Relaxed structures: Rb2KNbO4

One point defect at a time was put into Rb2KNbO4: Rb-on-K antisite; O interstitial; H interstitial. The perfect cell has 32 atoms. Its lattice was held, and the atoms relaxed.

A neutral Rb-on-K antisite in Rb2KNbO4 (I-42m), 32-atom cell, relaxed in r2SCAN:
{"group": "I-4m2", "cell": {"a": 8.056, "c": 23.138}, "sites": [["K", "2b", 0, 0, 0.5], ["K", "2c", 0, 0.5, 0.25], ["K", "2d", 0, 0.5, 0.75], ["Nb", "4e", 0, 0, 0.2495], ["Nb", "4f", 0, 0.5, 0.0021], ["O", "8i", 0, 0.1882, 0.2959], ["O", "8i", 0, 0.1891, 0.7967], ["O", "8i", 0, 0.3116, 0.5445], ["O", "8i", 0, 0.3142, 0.0494], ["Rb", "2a", 0, 0, 0], ["Rb", "16j", 0.2466, 0.2499, 0.6253]]}

A neutral Rb-on-K antisite in Rb2KNbO4 (I-42m), 32-atom cell, relaxed in PBEsol:
{"group": "I-4m2", "cell": {"a": 8.026, "c": 22.886}, "sites": [["K", "2b", 0, 0, 0.5], ["K", "2c", 0, 0.5, 0.25], ["K", "2d", 0, 0.5, 0.75], ["Nb", "4e", 0, 0, 0.2495], ["Nb", "4f", 0, 0.5, 0.0018], ["O", "8i", 0, 0.1889, 0.2963], ["O", "8i", 0, 0.1897, 0.7971], ["O", "8i", 0, 0.3108, 0.5451], ["O", "8i", 0, 0.3133, 0.0495], ["Rb", "2a", 0, 0, 0], ["Rb", "16j", 0.2471, 0.2497, 0.6253]]}

A neutral Rb-on-K antisite in Rb2KNbO4 (I-42m), 32-atom cell, relaxed in r2SCAN+D3(BJ):
{"group": "I-4m2", "cell": {"a": 8.001, "c": 23.065}, "sites": [["K", "2b", 0, 0, 0.5], ["K", "2c", 0, 0.5, 0.25], ["K", "2d", 0, 0.5, 0.75], ["Nb", "4e", 0, 0, 0.2494], ["Nb", "4f", 0, 0.5, 0.0022], ["O", "8i", 0, 0.1892, 0.296], ["O", "8i", 0, 0.1903, 0.7968], ["O", "8i", 0, 0.3105, 0.5444], ["O", "8i", 0, 0.3132, 0.0497], ["Rb", "2a", 0, 0, 0], ["Rb", "16j", 0.2462, 0.2499, 0.6253]]}

A neutral O interstitial in Rb2KNbO4 (I-42m), 32-atom cell, relaxed in r2SCAN:
33
Lattice="5.6966 -5.6966 0 -5.6966 -5.6966 0 0 -5.6966 -11.5692" pbc="T T T"
Nb -2.851 -8.542 -11.529
K 5.55 -11.247 -11.316
O -1.765 -13.19 -10.575
O 1.796 -9.628 -10.575
O -3.925 -9.591 -10.436
O -1.803 -7.468 -10.436
Rb -0.001 -14.199 -8.653
Rb -2.842 -11.409 -8.671
Rb 2.806 -11.392 -8.653
Rb 0.016 -8.551 -8.671
O -0.98 -4.716 -6.963
O -0.971 -10.422 -6.867
O 1.172 -12.566 -6.811
O 1.173 -6.869 -6.794
Nb 0.09 -11.483 -5.762
K 2.962 -8.659 -5.752
Nb 0.055 -5.751 -5.806
K -2.768 -8.625 -5.686
O -0.985 -12.558 -4.693
O 1.165 -10.408 -4.693
O -1.048 -6.778 -4.727
O 1.081 -4.648 -4.727
Rb 0.1 -8.567 -2.955
Rb 2.87 -5.797 -2.955
Rb -2.831 -5.828 -2.786
Rb 0.131 -2.866 -2.786
O -2.53 -8.863 -2.012
O -1.685 -9.708 -1.114
O 1.771 -7.467 -1.03
O -1.772 -3.924 -1.032
O -4.189 -7.204 -0.655
Nb -2.965 -8.429 -0.04
K 0.01 -5.706 -0.031

A neutral O interstitial in Rb2KNbO4 (I-42m), 32-atom cell, relaxed in PBEsol:
33
Lattice="5.6755 -5.6755 0 -5.6755 -5.6755 0 0 -5.6755 -11.4428" pbc="T T T"
Nb -2.836 -8.515 -11.402
K 5.562 -11.238 -11.21
O -1.757 -13.132 -10.443
O 1.781 -9.594 -10.443
O -3.909 -9.566 -10.311
O -1.785 -7.442 -10.311
Rb 0.001 -14.159 -8.561
Rb -2.822 -11.366 -8.571
Rb 2.808 -11.352 -8.561
Rb 0.015 -8.529 -8.571
O -1.003 -4.673 -6.873
O 1.153 -12.504 -6.763
O -0.991 -10.359 -6.784
O 1.152 -6.827 -6.75
Nb 0.078 -11.429 -5.699
K 2.933 -8.608 -5.694
Nb 0.044 -5.72 -5.742
K -2.772 -8.579 -5.631
O -1.048 -6.758 -4.664
O 1.083 -4.628 -4.664
O -0.99 -12.512 -4.632
O 1.161 -10.361 -4.632
Rb 0.098 -8.534 -2.919
Rb 2.858 -5.773 -2.919
Rb -2.818 -5.795 -2.76
Rb 0.119 -2.857 -2.76
O -2.492 -8.859 -1.991
O -1.659 -9.692 -1.084
O 1.765 -7.44 -1.027
O -1.757 -3.918 -1.028
O -4.159 -7.192 -0.689
Nb -2.942 -8.409 -0.037
K 0.013 -5.689 -0.027

A neutral O interstitial in Rb2KNbO4 (I-42m), 32-atom cell, relaxed in r2SCAN+D3(BJ):
33
Lattice="5.6574 -5.6574 0 -5.6574 -5.6574 0 0 -5.6574 -11.5325" pbc="T T T"
Nb 2.817 -14.132 -11.492
K 5.492 -11.15 -11.265
O -1.754 -13.086 -10.541
O 1.771 -9.56 -10.541
O -3.909 -9.524 -10.397
O -1.791 -7.405 -10.397
Rb -0.008 -14.086 -8.626
Rb -2.832 -11.329 -8.642
Rb 2.771 -11.307 -8.626
Rb 0.015 -8.483 -8.642
O -0.959 -4.698 -6.964
O -0.948 -10.367 -6.867
O 1.192 -12.507 -6.772
O 1.19 -6.847 -6.757
Nb 0.065 -5.722 -5.789
Nb 0.102 -11.417 -5.743
K -2.728 -8.587 -5.666
K 2.96 -8.617 -5.733
O -0.98 -12.483 -4.675
O 1.168 -10.335 -4.675
O -1.045 -6.738 -4.71
O 1.081 -4.612 -4.71
Rb 0.107 -8.508 -2.945
Rb 2.851 -5.765 -2.945
Rb -2.811 -5.792 -2.777
Rb 0.135 -2.847 -2.777
O -2.523 -8.792 -2.019
O -1.679 -9.636 -1.121
O 1.74 -7.397 -1.02
O -1.767 -3.89 -1.039
O -4.179 -7.136 -0.652
Nb -2.954 -8.361 -0.043
K -0.004 -5.653 -0.03

A neutral H interstitial in Rb2KNbO4 (I-42m), 32-atom cell, spin-polarized, relaxed in r2SCAN:
33
Lattice="5.6966 -5.6966 0 -5.6966 -5.6966 0 0 -5.6966 -11.5692" pbc="T T T"
K -0.352 -11.44 -11.499
Nb 2.873 -8.793 -11.514
O 1.497 -9.644 -10.675
O -2.028 -13.302 -10.373
O -2.939 -8.352 -9.783
Rb -2.808 -11.14 -8.718
Rb -0.135 -8.342 -8.69
Rb 0.051 -14.204 -8.647
Rb 2.711 -11.394 -8.588
O -1.021 -10.266 -6.885
O 1.131 -6.537 -6.941
O -1.18 -4.557 -6.824
O 1.026 -12.489 -6.698
K -2.937 -8.634 -5.807
K 2.795 -8.39 -5.837
Nb -0.058 -5.649 -5.821
Nb -0.031 -11.321 -5.72
O -1.067 -6.907 -4.896
O 1.058 -10.221 -4.682
O -1.171 -12.296 -4.614
O 0.876 -4.602 -4.598
Rb -2.732 -5.679 -3.167
Rb -0.235 -8.618 -2.877
Rb 2.622 -5.77 -2.838
Rb -0.142 -2.743 -2.778
O -3.408 -7.864 -1.416
O 1.342 -7.559 -0.824
O -2.406 -4.181 -0.787
O -1.548 -10.125 -0.63
O 4.247 -6.998 -0.535
H 4.085 -5.437 -0.499
K -4.784 -5.699 -0.398
Nb 2.897 -8.209 -0.062

A neutral H interstitial in Rb2KNbO4 (I-42m), 32-atom cell, spin-polarized, relaxed in PBEsol:
33
Lattice="5.6755 -5.6755 0 -5.6755 -5.6755 0 0 -5.6755 -11.4428" pbc="T T T"
K -0.33 -11.387 -11.376
Nb 2.865 -8.756 -11.382
O 1.497 -9.603 -10.517
O -2 -13.233 -10.256
O -2.943 -8.343 -9.676
Rb 0.047 -14.162 -8.566
Rb -2.801 -11.124 -8.59
Rb -0.141 -8.339 -8.588
Rb 2.71 -11.361 -8.517
O 1.115 -6.556 -6.873
O -1.053 -10.208 -6.79
O -1.174 -4.553 -6.779
O 1.007 -12.424 -6.675
K 2.777 -8.393 -5.775
Nb -0.053 -5.631 -5.762
Nb -0.05 -11.287 -5.661
K -2.933 -8.559 -5.742
O -1.065 -6.861 -4.806
O -1.178 -12.295 -4.576
O 1.039 -10.206 -4.609
O 0.9 -4.567 -4.573
Rb -2.737 -5.665 -3.118
Rb -0.225 -8.586 -2.842
Rb 2.627 -5.733 -2.83
Rb -0.136 -2.738 -2.753
O -3.427 -7.823 -1.398
O 1.347 -7.52 -0.839
O -2.345 -4.128 -0.821
O -1.553 -10.087 -0.602
O 4.232 -6.905 -0.502
H 4.079 -5.478 -0.491
K -4.755 -5.664 -0.355
Nb 2.897 -8.161 -0.072

A neutral H interstitial in Rb2KNbO4 (I-42m), 32-atom cell, spin-polarized, relaxed in r2SCAN+D3(BJ):
33
Lattice="5.6574 -5.6574 0 -5.6574 -5.6574 0 0 -5.6574 -11.5325" pbc="T T T"
K -0.336 -11.35 -11.461
Nb 2.887 -8.742 -11.477
O 1.486 -9.562 -10.651
O -1.992 -13.202 -10.335
O -2.949 -8.243 -9.731
Rb -2.729 -11.004 -8.774
Rb -0.131 -8.164 -8.729
Rb 0.019 -14.14 -8.548
Rb 2.532 -11.295 -8.472
O -0.768 -10.271 -7.048
O 1.121 -6.307 -7.002
O 4.349 -10.152 -6.727
O 1.075 -12.583 -6.472
K -2.848 -8.784 -5.789
K 2.657 -8.256 -5.814
Nb -0.122 -5.597 -5.816
Nb 0.012 -11.283 -5.696
O -1.044 -6.983 -4.993
O -1.301 -12.09 -4.651
O 1.058 -10.175 -4.626
O 0.751 -4.609 -4.505
Rb -2.615 -5.632 -3.197
Rb -0.247 -8.572 -2.853
Rb 2.55 -5.68 -2.768
Rb -0.126 -2.609 -2.84
O -3.315 -7.834 -1.447
O 1.336 -7.488 -0.841
O -2.424 -4.187 -0.721
O -1.492 -10.077 -0.607
O 4.25 -6.981 -0.53
H 4.098 -5.43 -0.477
K -4.711 -5.679 -0.418
Nb 2.868 -8.149 -0.048
